Relaxed structures: P63/mmc WS2(0001) on I-42d CuGaSe2(101)

8 cells of WS2(0001) on 2 of CuGaSe2(101), with [1-100] along [010]; the film is strained by +2.0% and −2.3% in the plane and +0.6% along its normal. The learned potential PET-MAD placed the film on the substrate, for up to three pairs of terminations. DFT then relaxed up to 6 Å on each side of the interface, with the rest of the substrate held and the rest of the film rigid, and the same atoms of each slab alone.

The interface (20 Cu, 20 Ga, 64 S, 40 Se and 32 W atoms), relaxed in r2SCAN+rVV10:
176
Lattice="5.5943 0 0 0 12.3769 0 0 0 61.44" pbc="T T F"
Se 4.212 5.305 6.635
Se 1.415 11.493 6.635
Se 1.314 2.914 7.646
Se 4.111 9.103 7.646
Ga 2.404 0.838 7.824
Ga 5.201 7.027 7.824
Ga 2.785 4.657 8.42
Ga 5.582 10.845 8.42
Se 4.281 0.423 9.199
Se 1.484 6.612 9.199
Cu 0.112 2.336 9.64
Cu 2.91 8.524 9.64
Se 4.198 4.105 10.337
Se 1.401 10.294 10.337
Cu 5.562 5.978 10.953
Cu 2.765 12.167 10.953
Se 1.393 1.666 11.571
Se 4.191 7.855 11.571
Ga 2.797 3.527 12.212
Ga 0 9.715 12.212
Se 1.377 5.39 12.836
Se 4.174 11.579 12.836
Ga 0 1.065 13.46
Ga 2.797 7.253 13.46
Se 4.196 2.938 14.102
Se 1.399 9.126 14.102
Cu 0 4.791 14.707
Cu 2.797 10.98 14.707
Se 1.42 0.466 15.331
Se 4.217 6.654 15.331
Cu 2.797 2.329 15.955
Cu 0 8.518 15.955
Se 1.399 4.183 16.559
Se 4.196 10.371 16.559
Ga 2.797 6.055 17.202
Ga 0 12.244 17.202
Se 4.174 1.73 17.826
Se 1.377 7.919 17.826
Ga 0 3.593 18.45
Ga 2.797 9.782 18.45
Se 4.196 5.466 19.093
Se 1.399 11.655 19.093
Cu 2.797 1.131 19.697
Cu 0 7.32 19.697
Se 1.42 2.994 20.321
Se 4.217 9.183 20.321
Cu 2.797 4.858 20.945
Cu 0 11.046 20.945
Se 4.196 0.523 21.549
Se 1.399 6.711 21.549
Ga 0 2.396 22.192
Ga 2.797 8.584 22.192
Se 4.174 4.259 22.816
Se 1.377 10.447 22.816
Ga 0 6.122 23.44
Ga 2.797 12.31 23.44
Se 1.399 1.806 24.083
Se 4.196 7.995 24.083
Cu 2.797 3.66 24.688
Cu 0 9.848 24.688
Se 1.42 5.523 25.311
Se 4.217 11.711 25.311
Cu 5.573 1.199 25.912
Cu 2.798 7.384 25.943
Se 4.218 3.086 26.491
Se 1.396 9.248 26.522
Ga 0.022 4.915 27.21
Ga 2.812 11.081 27.188
Se 1.445 0.626 27.704
Se 4.234 6.808 27.781
Ga 2.865 2.487 28.384
Ga 0.076 8.661 28.471
Se 4.213 10.527 29.119
Cu 5.325 0.233 29.165
Se 1.401 4.307 29.156
Cu 2.494 6.405 29.246
Se 3.938 1.695 30.29
Se 1.285 8.024 30.375
Cu 0.065 3.155 30.721
Cu 2.713 9.831 30.823
S 0.029 2.892 33.038
S 2.777 10.562 33.012
S 5.576 12.14 33.033
S 2.763 1.312 33.085
S 2.796 4.412 33.061
S 5.592 5.966 33.065
S 2.808 7.488 33.09
S 5.57 9.051 33.081
W 4.641 1.317 34.597
W 1.857 2.865 34.638
W 4.649 4.416 34.626
W 1.848 5.949 34.64
W 4.648 7.503 34.649
W 1.836 9.04 34.629
W 4.633 10.6 34.621
W 1.83 12.136 34.611
S 2.795 1.299 36.185
S 5.587 2.854 36.178
S 2.803 4.405 36.203
S 5.591 5.95 36.207
S 2.787 7.503 36.207
S 5.582 9.064 36.202
S 2.78 10.598 36.175
S 5.58 12.152 36.174
S 4.611 1.317 39.312
S 1.814 2.864 39.312
S 4.611 4.411 39.312
S 1.814 5.958 39.312
S 4.611 7.506 39.312
S 1.814 9.053 39.312
S 4.611 10.6 39.312
S 1.814 12.147 39.312
W 2.755 1.318 40.876
W 5.552 2.865 40.876
W 2.755 4.412 40.876
W 5.552 5.959 40.876
W 2.755 7.506 40.876
W 5.552 9.053 40.876
W 2.755 10.6 40.876
W 5.552 12.148 40.876
S 4.611 1.318 42.441
S 1.814 2.865 42.441
S 4.611 4.412 42.441
S 1.814 5.959 42.441
S 4.611 7.506 42.441
S 1.814 9.053 42.441
S 4.611 10.6 42.441
S 1.814 12.148 42.441
S 2.75 1.323 45.56
S 5.547 2.87 45.56
S 2.75 4.417 45.56
S 5.547 5.964 45.56
S 2.75 7.511 45.56
S 5.547 9.058 45.56
S 2.75 10.605 45.56
S 5.547 12.152 45.56
W 4.606 1.322 47.124
W 1.809 2.869 47.124
W 4.606 4.416 47.124
W 1.809 5.963 47.124
W 4.606 7.51 47.124
W 1.809 9.057 47.124
W 4.606 10.605 47.124
W 1.809 12.152 47.124
S 2.75 1.322 48.688
S 5.547 2.869 48.688
S 2.75 4.416 48.688
S 5.547 5.963 48.688
S 2.75 7.51 48.688
S 5.547 9.057 48.688
S 2.75 10.604 48.688
S 5.547 12.152 48.688
S 4.621 1.318 51.745
S 1.823 2.865 51.745
S 4.621 4.412 51.745
S 1.823 5.959 51.745
S 4.621 7.506 51.745
S 1.823 9.054 51.745
S 4.621 10.601 51.745
S 1.823 12.148 51.745
W 2.765 1.317 53.309
W 5.563 2.865 53.309
W 2.765 4.412 53.309
W 5.563 5.959 53.309
W 2.765 7.506 53.309
W 5.563 9.053 53.309
W 2.765 10.6 53.309
W 5.563 12.147 53.309
S 4.623 1.317 54.873
S 1.826 2.865 54.873
S 4.623 4.412 54.873
S 1.826 5.959 54.873
S 4.623 7.506 54.873
S 1.826 9.053 54.873
S 4.623 10.6 54.873
S 1.826 12.147 54.873

The strained slab of P63/mmc WS2(0001) alone (64 S and 32 W atoms), relaxed in r2SCAN+rVV10:
96
Lattice="5.5943 0 0 0 12.3769 0 0 0 35.84" pbc="T T F"
S 2.737 1.295 7.048
S 5.534 2.842 7.048
S 2.737 4.389 7.049
S 5.534 5.936 7.048
S 2.737 7.483 7.048
S 5.534 9.03 7.048
S 2.737 10.578 7.048
S 5.534 12.125 7.048
W 4.593 1.294 8.613
W 1.796 2.842 8.613
W 4.593 4.389 8.613
W 1.796 5.936 8.613
W 4.593 7.483 8.613
W 1.796 9.03 8.613
W 4.593 10.577 8.612
W 1.796 12.124 8.613
S 2.739 1.296 10.176
S 5.536 2.843 10.176
S 2.738 4.39 10.177
S 5.536 5.938 10.177
S 2.738 7.484 10.176
S 5.536 9.031 10.176
S 2.739 10.579 10.177
S 5.535 12.126 10.176
S 4.612 1.293 13.23
S 1.815 2.84 13.23
S 4.612 4.387 13.23
S 1.815 5.934 13.23
S 4.612 7.481 13.23
S 1.815 9.029 13.23
S 4.612 10.576 13.23
S 1.815 12.123 13.23
W 2.756 1.294 14.794
W 5.553 2.841 14.794
W 2.756 4.388 14.794
W 5.553 5.935 14.794
W 2.756 7.482 14.794
W 5.553 9.029 14.794
W 2.756 10.576 14.794
W 5.553 12.123 14.794
S 4.612 1.294 16.359
S 1.815 2.841 16.359
S 4.612 4.388 16.359
S 1.815 5.935 16.359
S 4.612 7.482 16.359
S 1.815 9.029 16.359
S 4.612 10.576 16.359
S 1.815 12.123 16.359
S 2.751 1.298 19.479
S 5.548 2.845 19.479
S 2.751 4.393 19.479
S 5.548 5.94 19.479
S 2.751 7.487 19.479
S 5.548 9.034 19.479
S 2.751 10.581 19.479
S 5.548 12.128 19.479
W 4.606 1.298 21.042
W 1.809 2.845 21.042
W 4.606 4.392 21.042
W 1.809 5.939 21.042
W 4.606 7.486 21.042
W 1.809 9.033 21.042
W 4.606 10.581 21.042
W 1.809 12.128 21.042
S 2.75 1.298 22.606
S 5.547 2.845 22.606
S 2.75 4.392 22.606
S 5.547 5.939 22.606
S 2.75 7.486 22.606
S 5.547 9.033 22.606
S 2.75 10.58 22.606
S 5.547 12.127 22.606
S 4.621 1.294 25.664
S 1.824 2.841 25.664
S 4.621 4.388 25.664
S 1.824 5.935 25.664
S 4.621 7.482 25.664
S 1.824 9.03 25.664
S 4.621 10.577 25.664
S 1.824 12.124 25.664
W 2.766 1.293 27.228
W 5.563 2.84 27.228
W 2.766 4.388 27.228
W 5.563 5.935 27.228
W 2.766 7.482 27.228
W 5.563 9.029 27.228
W 2.766 10.576 27.228
W 5.563 12.123 27.228
S 4.624 1.293 28.792
S 1.827 2.841 28.792
S 4.624 4.388 28.792
S 1.827 5.935 28.792
S 4.624 7.482 28.792
S 1.827 9.029 28.792
S 4.624 10.576 28.792
S 1.827 12.123 28.792

The interface (20 Cu, 20 Ga, 64 S, 40 Se and 32 W atoms), relaxed in r2SCAN+rVV10:
176
Lattice="5.5943 0 0 0 12.3769 0 0 0 64" pbc="T T F"
Se 3.815 1.667 7.692
Se 1.018 7.855 7.692
Cu 5.514 0.382 8.383
Cu 2.717 6.571 8.383
Cu 5.272 2.949 8.978
Cu 2.475 9.137 8.978
Se 4.3 5.226 9.275
Se 1.503 11.415 9.275
Ga 2.882 1.01 9.784
Ga 0.085 7.199 9.784
Se 1.42 2.841 10.529
Se 4.217 9.029 10.529
Ga 2.802 4.752 11.126
Ga 0.004 10.941 11.126
Se 4.192 0.419 11.764
Se 1.395 6.607 11.764
Cu 5.589 2.265 12.367
Cu 2.792 8.454 12.367
Se 4.217 4.126 12.991
Se 1.42 10.314 12.991
Cu 0 5.989 13.615
Cu 2.797 12.177 13.615
Se 1.399 1.654 14.219
Se 4.196 7.842 14.219
Ga 2.797 3.527 14.862
Ga 0 9.715 14.862
Se 1.377 5.39 15.486
Se 4.174 11.579 15.486
Ga 0 1.065 16.11
Ga 2.797 7.253 16.11
Se 4.196 2.938 16.753
Se 1.399 9.126 16.753
Cu 0 4.791 17.358
Cu 2.797 10.98 17.358
Se 1.42 0.466 17.981
Se 4.217 6.654 17.981
Cu 2.797 2.329 18.605
Cu 0 8.518 18.605
Se 1.399 4.183 19.21
Se 4.196 10.371 19.21
Ga 2.797 6.055 19.853
Ga 0 12.244 19.853
Se 4.174 1.73 20.477
Se 1.377 7.919 20.477
Ga 0 3.593 21.1
Ga 2.797 9.782 21.1
Se 4.196 5.466 21.743
Se 1.399 11.655 21.743
Cu 2.797 1.131 22.348
Cu 0 7.32 22.348
Se 1.42 2.994 22.972
Se 4.217 9.183 22.972
Cu 2.797 4.858 23.595
Cu 0 11.046 23.595
Se 4.196 0.523 24.2
Se 1.399 6.711 24.2
Ga 0 2.396 24.843
Ga 2.797 8.584 24.843
Se 4.174 4.259 25.467
Se 1.377 10.447 25.467
Ga 0 6.122 26.09
Ga 2.797 12.31 26.09
Se 1.401 1.797 26.737
Se 4.202 7.986 26.736
Cu 2.789 3.663 27.357
Cu 5.591 9.853 27.36
Se 1.414 5.539 27.958
Se 4.213 11.73 27.953
Cu 0.126 1.112 28.673
Cu 2.93 7.293 28.668
Se 4.305 3.025 29.096
Se 1.52 9.207 29.092
Ga 5.589 4.992 29.86
Ga 2.793 11.181 29.854
Ga 5.233 8.79 30.447
Ga 2.43 2.604 30.459
Se 1.329 0.537 30.661
Se 4.126 6.729 30.663
Se 1.44 4.346 31.616
Se 4.296 10.573 31.574
S 2.859 0.678 34.573
S 0.061 2.227 34.571
S 2.87 3.773 34.581
S 0.052 5.332 34.578
S 2.851 6.875 34.57
S 0.055 8.421 34.572
S 2.843 9.963 34.592
S 0.066 11.516 34.587
W 4.71 0.685 36.144
W 1.914 2.228 36.138
W 4.715 3.777 36.142
W 1.911 5.324 36.135
W 4.702 6.874 36.141
W 1.906 8.416 36.148
W 4.703 9.967 36.142
W 1.912 11.513 36.151
S 2.859 0.686 37.709
S 0.064 2.231 37.706
S 2.858 3.778 37.702
S 0.061 5.327 37.704
S 2.852 6.866 37.706
S 0.052 8.419 37.707
S 2.854 9.963 37.714
S 0.056 11.513 37.711
S 4.669 0.684 40.824
S 1.872 2.231 40.824
S 4.669 3.778 40.824
S 1.872 5.325 40.824
S 4.669 6.872 40.824
S 1.872 8.419 40.824
S 4.669 9.966 40.824
S 1.872 11.513 40.824
W 2.813 0.684 42.388
W 0.016 2.231 42.388
W 2.813 3.778 42.388
W 0.016 5.325 42.388
W 2.813 6.873 42.388
W 0.016 8.42 42.388
W 2.813 9.967 42.388
W 0.016 11.514 42.388
S 4.669 0.684 43.953
S 1.872 2.231 43.953
S 4.669 3.778 43.953
S 1.872 5.325 43.953
S 4.669 6.873 43.953
S 1.872 8.42 43.953
S 4.669 9.967 43.953
S 1.872 11.514 43.953
S 2.808 0.689 47.072
S 0.011 2.236 47.072
S 2.808 3.783 47.072
S 0.011 5.33 47.072
S 2.808 6.877 47.072
S 0.011 8.425 47.072
S 2.808 9.972 47.072
S 0.011 11.519 47.072
W 4.664 0.688 48.636
W 1.867 2.236 48.636
W 4.664 3.783 48.636
W 1.867 5.33 48.636
W 4.664 6.877 48.636
W 1.867 8.424 48.636
W 4.664 9.971 48.636
W 1.867 11.518 48.636
S 2.808 0.688 50.2
S 0.01 2.235 50.2
S 2.808 3.783 50.2
S 0.01 5.33 50.2
S 2.808 6.877 50.2
S 0.01 8.424 50.2
S 2.808 9.971 50.2
S 0.01 11.518 50.2
S 4.678 0.684 53.258
S 1.881 2.232 53.258
S 4.678 3.779 53.258
S 1.881 5.326 53.258
S 4.678 6.873 53.258
S 1.881 8.42 53.258
S 4.678 9.967 53.258
S 1.881 11.514 53.258
W 2.823 0.684 54.822
W 0.026 2.231 54.822
W 2.823 3.778 54.822
W 0.026 5.325 54.822
W 2.823 6.872 54.822
W 0.026 8.419 54.822
W 2.823 9.966 54.822
W 0.026 11.514 54.822
S 4.681 0.684 56.386
S 1.884 2.231 56.386
S 4.681 3.778 56.386
S 1.884 5.325 56.386
S 4.681 6.872 56.386
S 1.884 8.419 56.386
S 4.681 9.967 56.386
S 1.884 11.514 56.386
